Relaxed point defects in SbDyTe3 (P2/m)

Each is one defect in a periodic cell, named by the atoms that it adds and removes. Nearby atoms may have rearranged, and its site needn't be the most stable one. Unless it was free, the lattice is the bulk crystal's, which may come from another functional.

Dy in place of one Te atom (Dy11Sb10Te29, charge +1), relaxed in r2SCAN+rVV10:
50
Lattice="-7.4952 8.5769 0.0004 4.9637 4.2885 10.525 2.5315 8.5769 -10.5255" pbc="T T T"
Sb -4.629 17.062 -10.104
Dy 1.329 10.759 -8.384
Sb -2.386 13.018 -8.441
Te -3.57 15.809 -7.711
Te -0.008 12.924 -6.766
Te 0.077 8.59 -6.665
Te -1.137 6.39 -3.551
Te 2.536 8.523 -3.596
Te -1.093 10.738 -3.591
Te -1.147 14.958 -3.611
Te -4.908 12.803 -3.496
Te -1.144 19.258 -3.352
Te 2.672 12.826 -3.286
Sb -2.405 8.58 -2.133
Sb -2.445 12.775 -1.97
Sb -2.541 16.92 -2.049
Dy 1.376 6.386 -1.773
Dy 1.342 10.619 -1.726
Dy -5.995 10.661 -1.666
Dy 1.324 15.035 -1.733
Dy 5.151 12.799 -1.452
Te -3.608 6.486 0.032
Te 0.076 4.262 0.141
Te 0.113 8.519 0.128
Te -3.59 10.63 0.113
Te 0.092 12.83 0.131
Te -3.661 15.017 0.084
Te 0.017 17.157 0.075
Te 3.749 10.692 0.209
Te 3.844 15.039 0.196
Sb 2.604 4.152 1.894
Dy -1.182 15.026 1.962
Dy -1.268 6.493 2.073
Dy -1.195 10.544 2.071
Dy 6.107 10.691 2.057
Sb 2.648 8.636 2.396
Sb 2.57 12.951 2.377
Te 1.453 2.136 3.661
Te 1.306 6.397 3.732
Te -2.409 12.838 3.658
Te -2.3 8.551 3.81
Te 1.272 15.158 3.77
Te 5.135 8.503 3.873
Te 1.313 10.766 3.864
Sb 2.604 4.234 5.437
Te 0.058 8.551 7.002
Te 0.05 12.867 6.956
Te 3.868 6.343 7.331
Sb 2.391 8.74 8.657
Dy -1.096 10.722 8.754

Dy in place of one Te atom (Dy11Sb10Te29, charge +3), relaxed in r2SCAN+rVV10:
50
Lattice="-7.4952 8.5769 0.0004 4.9637 4.2885 10.525 2.5315 8.5769 -10.5255" pbc="T T T"
Dy 1.12 10.745 -8.922
Sb -2.403 12.874 -8.36
Te 0.187 8.68 -6.935
Te 0.147 12.823 -6.93
Te -3.717 15.039 -6.895
Dy 3.849 10.726 -5.414
Te 2.507 12.844 -3.764
Te -1.228 6.447 -3.72
Te 2.528 8.591 -3.723
Te -1.182 10.694 -3.744
Te -4.989 12.876 -3.719
Te -1.274 14.951 -3.677
Sb -2.535 8.592 -2.184
Sb -2.541 12.748 -2.175
Sb 5.025 12.959 -2.113
Dy -6.183 10.721 -1.967
Dy 1.227 15.039 -1.962
Sb -2.53 16.976 -1.969
Dy 1.271 6.389 -1.932
Dy 1.255 10.717 -1.86
Te 0.018 4.295 -0.062
Te 0.02 8.569 -0.06
Te -3.753 14.981 -0.061
Te 3.69 15.002 -0.084
Te -0.003 17.139 -0.058
Te -3.775 6.437 -0.047
Te -3.799 10.724 0.024
Te 3.75 10.706 -0.023
Te 0.044 12.871 -0.016
Dy -1.296 6.435 1.815
Dy -1.294 10.723 1.842
Dy 6.198 10.739 1.847
Dy -1.32 15.01 1.88
Sb 2.577 8.644 2.114
Sb -5.011 8.704 2.215
Sb 2.527 12.892 2.159
Sb 2.483 4.171 2.283
Te 1.231 6.416 3.599
Te -2.514 8.581 3.616
Te 5.031 8.602 3.64
Te 1.225 10.736 3.656
Te -2.49 12.832 3.66
Te 1.207 15.014 3.663
Te 3.74 6.463 6.81
Te -0.08 8.554 6.782
Te -3.762 10.749 6.802
Te -0.029 12.857 6.806
Sb 2.381 8.644 8.323
Dy -1.166 10.717 8.582
Te 4.941 4.291 10.426

Dy in place of one Te atom (Dy11Sb10Te29, charge +5), loosely relaxed in r2SCAN+rVV10:
50
Lattice="-7.4952 8.5769 0.0004 4.9637 4.2885 10.525 2.5315 8.5769 -10.5255" pbc="T T T"
Dy 1.103 10.7 -9.144
Sb -2.529 12.712 -8.418
Te 0.184 8.606 -7.085
Te 0.202 12.828 -7.098
Te -3.601 14.912 -6.904
Dy 1.053 10.705 -5.225
Te -1.193 6.423 -3.739
Te 2.547 12.832 -3.669
Te -4.949 12.931 -3.69
Te -1.271 15.042 -3.74
Te 2.536 8.592 -3.607
Te -1.214 10.741 -3.436
Sb 5.133 12.813 -2.193
Sb -2.372 17.248 -2.243
Sb -2.557 8.439 -2.048
Sb -2.628 13.007 -2.027
Dy 1.249 15.024 -2.03
Dy 1.244 6.411 -1.914
Dy -6.075 10.721 -1.945
Dy 1.394 10.755 -1.617
Te 3.658 14.969 -0.174
Te 0.102 4.276 -0.058
Te 0.067 17.123 -0.056
Te -3.724 6.396 0.04
Te 0.046 8.589 -0.007
Te -3.681 10.714 -0.045
Te 3.872 10.739 0.039
Te 3.745 6.467 0.076
Te 0.017 12.919 0.054
Dy -1.082 6.463 1.823
Dy 6.36 10.67 1.822
Dy -1.301 10.721 1.882
Sb -4.698 8.299 1.976
Dy -1.244 15.057 1.974
Sb 2.752 4.588 2.069
Sb 2.39 12.895 2.051
Sb 2.596 8.763 2.245
Te -2.385 8.477 3.631
Te 1.357 6.516 3.685
Te 5.087 8.679 3.7
Te 1.217 10.812 3.726
Te -2.399 12.897 3.702
Te 1.263 14.988 3.77
Te 3.843 6.379 6.739
Te -0.002 8.534 6.735
Te -3.708 10.716 6.666
Te 0.043 12.844 6.82
Sb 2.503 8.483 8.162
Dy -1.194 10.694 8.501
Te -2.453 12.825 10.395

Dy in place of one Te atom (Dy11Sb10Te29, charge -1), loosely relaxed in r2SCAN+rVV10:
50
Lattice="-7.4952 8.5769 0.0004 4.9637 4.2885 10.525 2.5315 8.5769 -10.5255" pbc="T T T"
Dy 1.347 10.712 -8.516
Sb -2.446 13.015 -8.11
Te 0.14 8.589 -6.701
Te 0.113 12.86 -6.735
Te -3.666 15.014 -6.679
Te 2.558 8.564 -3.559
Te -1.09 14.984 -3.564
Te -1.148 6.412 -3.534
Te -1.071 10.714 -3.549
Te -4.914 12.823 -3.498
Te 2.582 12.864 -3.351
Te -1.114 19.265 -3.404
Sb -2.443 8.56 -2.066
Sb -2.439 12.776 -1.995
Sb -2.479 16.994 -2.042
Dy 1.38 6.393 -1.79
Dy -6.14 10.674 -1.718
Dy 1.399 10.661 -1.692
Dy 1.374 15.075 -1.718
Dy 5.179 12.908 -1.579
Te -3.621 10.658 0.044
Te 0.041 4.317 0.108
Te -3.676 6.521 0.113
Te 0.097 8.535 0.098
Te 0.101 12.848 0.136
Te -3.637 15.028 0.056
Te 3.832 15.038 0.149
Te 0.066 17.164 0.111
Sb -7.346 8.629 0.202
Te 3.868 10.704 0.152
Sb 2.599 4.14 1.848
Dy -1.227 10.557 2.02
Dy 6.427 10.802 2.038
Dy -1.179 15.064 1.961
Dy -1.32 6.476 2.053
Sb 2.697 8.628 2.288
Sb 2.637 12.895 2.318
Te 1.501 2.054 3.565
Te -2.443 12.852 3.619
Te 1.297 6.399 3.667
Te -2.242 8.567 3.794
Te 5.128 8.593 3.77
Te 1.318 10.734 3.778
Te 1.267 14.979 3.811
Sb 2.485 4.192 5.387
Te 0.007 8.631 7.012
Te 0.029 12.87 6.972
Te 3.805 6.503 7.129
Sb 2.338 8.74 8.653
Dy -1.141 10.813 8.858

Dy in place of one Te atom (Dy11Sb10Te29, charge -3), loosely relaxed in r2SCAN+rVV10:
50
Lattice="-7.4952 8.5769 0.0004 4.9637 4.2885 10.525 2.5315 8.5769 -10.5255" pbc="T T T"
Dy 1.382 10.693 -8.556
Sb -2.431 13.019 -8.115
Te 0.158 8.585 -6.75
Te 0.143 12.855 -6.772
Te -3.659 15.064 -6.734
Te 2.537 8.581 -3.56
Te -1.145 6.435 -3.512
Te -1.076 10.684 -3.544
Te -4.902 12.817 -3.482
Te 2.339 12.887 -3.496
Te -1.067 14.975 -3.538
Te -1.005 19.098 -3.496
Sb -2.494 8.576 -2.053
Sb -2.426 12.759 -1.989
Sb -2.502 16.962 -2.04
Dy 1.382 6.41 -1.787
Dy -6.174 10.633 -1.715
Dy 1.409 10.714 -1.699
Dy 5.142 12.865 -1.712
Dy 1.402 15.058 -1.709
Te 0.089 4.324 0.112
Te -3.647 6.488 0.119
Te 0.09 8.556 0.083
Te -3.645 10.687 0.059
Te 3.855 10.736 0.112
Te -3.641 14.986 0.069
Te 3.86 15.034 0.101
Te 0.057 17.16 0.116
Sb -7.363 8.603 0.173
Te 0.14 12.866 0.154
Sb 2.588 4.12 2.04
Dy -1.23 10.612 2.007
Dy 6.412 10.805 1.976
Dy -1.174 15.041 1.977
Dy -1.252 6.507 2.069
Sb 2.656 8.581 2.294
Sb 2.623 12.892 2.28
Te 1.38 2.083 3.634
Te -2.402 12.856 3.624
Te 1.349 6.414 3.701
Te -2.338 8.597 3.723
Te 5.135 8.619 3.737
Te 1.312 10.726 3.764
Te 1.283 14.986 3.819
Sb 2.544 4.172 5.78
Te 0.01 12.861 6.95
Te 3.864 6.591 7.07
Te 0.04 8.65 7.071
Sb 2.401 8.734 8.692
Dy -1.18 10.833 8.87

Dy in place of one Te atom (Dy11Sb10Te29, charge +4, atomic moments summing to 0.6 μB), loosely relaxed in r2SCAN+rVV10:
50
Lattice="-7.4952 8.5769 0.0004 4.9637 4.2885 10.525 2.5315 8.5769 -10.5255" pbc="T T T"
Dy 1.098 10.762 -8.963
Sb -2.43 12.755 -8.297
Te 0.251 8.721 -6.922
Te 0.183 12.816 -6.932
Te -3.679 14.974 -6.911
Dy 3.574 10.847 -5.37
Te -1.208 6.481 -3.753
Te -1.355 19.377 -3.812
Te 2.502 8.607 -3.683
Te -1.181 10.703 -3.736
Te -4.978 12.899 -3.734
Te 2.432 12.935 -3.657
Te -1.246 14.998 -3.712
Sb -2.538 8.632 -2.193
Sb -2.529 12.81 -2.195
Sb 5 12.942 -2.072
Dy -6.152 10.749 -1.97
Sb -2.532 16.964 -1.966
Dy 1.269 6.38 -1.925
Dy 1.18 15.131 -1.904
Dy 1.219 10.732 -1.792
Te 0.053 4.284 -0.056
Te 0.022 8.558 -0.056
Te -3.731 14.985 -0.09
Te 3.663 15.021 -0.072
Te -3.819 6.46 0.018
Te 3.756 10.721 -0.006
Te -3.772 10.784 -0.011
Te 0.06 12.905 0.019
Te -0.006 17.198 -0.024
Dy -1.242 6.406 1.805
Dy -1.28 10.717 1.821
Dy 6.208 10.77 1.873
Dy -1.32 15.038 1.87
Sb -4.777 8.352 1.973
Sb 2.605 8.616 2.092
Sb 2.539 12.877 2.162
Sb 2.412 3.988 2.521
Te 1.278 6.365 3.601
Te -2.433 8.508 3.59
Te 5.036 8.618 3.64
Te 1.235 10.705 3.639
Te -2.472 12.843 3.638
Te 1.188 14.962 3.707
Te 3.738 6.484 6.793
Te -0.079 8.575 6.779
Te -0.038 12.874 6.788
Sb 2.452 8.621 8.219
Dy -1.271 10.758 8.509
Te -2.545 12.878 10.404

Dy in place of one Te atom (Dy11Sb10Te29, charge +2, atomic moments summing to 0.6 μB), loosely relaxed in r2SCAN+rVV10:
50
Lattice="-7.4952 8.5769 0.0004 4.9637 4.2885 10.525 2.5315 8.5769 -10.5255" pbc="T T T"
Dy 1.127 10.741 -8.914
Sb -2.407 12.868 -8.418
Te 0.161 8.655 -6.964
Te 0.118 12.837 -6.959
Te -3.753 14.969 -6.881
Dy 3.99 10.67 -5.483
Te 2.553 12.816 -3.807
Te -1.22 6.466 -3.718
Te 2.542 8.577 -3.733
Te -1.192 10.698 -3.722
Te -4.996 12.872 -3.707
Te -1.238 14.935 -3.692
Sb -2.553 8.599 -2.153
Sb -2.557 12.748 -2.143
Sb 5.058 12.974 -2.129
Dy 1.26 15.024 -1.992
Sb -2.52 16.931 -1.976
Dy 1.269 6.393 -1.931
Dy -6.174 10.728 -1.941
Dy 1.273 10.719 -1.89
Te -3.748 6.435 -0.064
Te 0.019 8.583 -0.064
Te 3.756 10.713 -0.058
Te -3.754 14.975 -0.081
Te 3.709 14.99 -0.098
Te 0.007 17.123 -0.077
Te 0.022 4.316 -0.026
Te -3.813 10.731 0.014
Te 0.046 12.87 -0.042
Dy -1.318 6.465 1.823
Dy -1.339 10.731 1.824
Dy 6.192 10.727 1.814
Dy -1.318 15.01 1.856
Sb 2.546 8.628 2.08
Sb 2.525 12.88 2.122
Sb 2.388 4.192 2.445
Sb -5.158 8.73 2.393
Te 1.185 6.509 3.646
Te -2.556 8.599 3.631
Te 5.015 8.597 3.601
Te 1.203 10.729 3.623
Te 1.204 15.011 3.633
Te -2.488 12.86 3.65
Te 3.772 6.471 6.815
Te -0.043 8.567 6.804
Te -3.692 10.731 6.843
Te -0.03 12.867 6.813
Sb 2.413 8.668 8.361
Dy -1.132 10.717 8.605
Te -2.543 12.866 10.439
